RaNi2Bi2 (I4/mmm)

RaNi2Bi2 was modelled from RaMn2Bi2 (I4/mmm; itself a constructed crystal) by replacing Mn by Ni.

Structure relaxed by PBEsol in the program VASP.

Computing times, on virtual CPUs of a shared Intel Xeon server
Method | k-points | One run
PBEsol (VASP) | 9×9×9 | 2.1 min on 2 CPUs
One run is the wall time to compute the 5-atom cell from scratch, at fixed geometry with those k-points, plus any analysis of its bands, orbitals and charges, which differs between methods.

The properties listed below are for a state with no moment on Ni. The density of states is a broadened average over interpolated bands, and can be 20% or more from the value at the Fermi level itself.

data_RaNi2Bi2
_symmetry_space_group_name_H-M 'I4/mmm'
_symmetry_Int_Tables_number 139
_cell_length_a 4.662
_cell_length_b 4.662
_cell_length_c 11.458
_cell_angle_alpha 90
_cell_angle_beta 90
_cell_angle_gamma 90
loop_
_atom_site_label
_atom_site_fract_x
_atom_site_fract_y
_atom_site_fract_z
Ni1 0 0.5 0.25
Bi1 0 0 0.3507
Ra1 0 0 0

Method | Formation energy (eV/atom) | Volume per atom (Å³) | Density of states at E_F (states/eV per atom)
PBEsol | −0.264 | 24.91 | 0.65

It has no band gap in PBEsol, and the states at the Fermi level are mainly Ni d.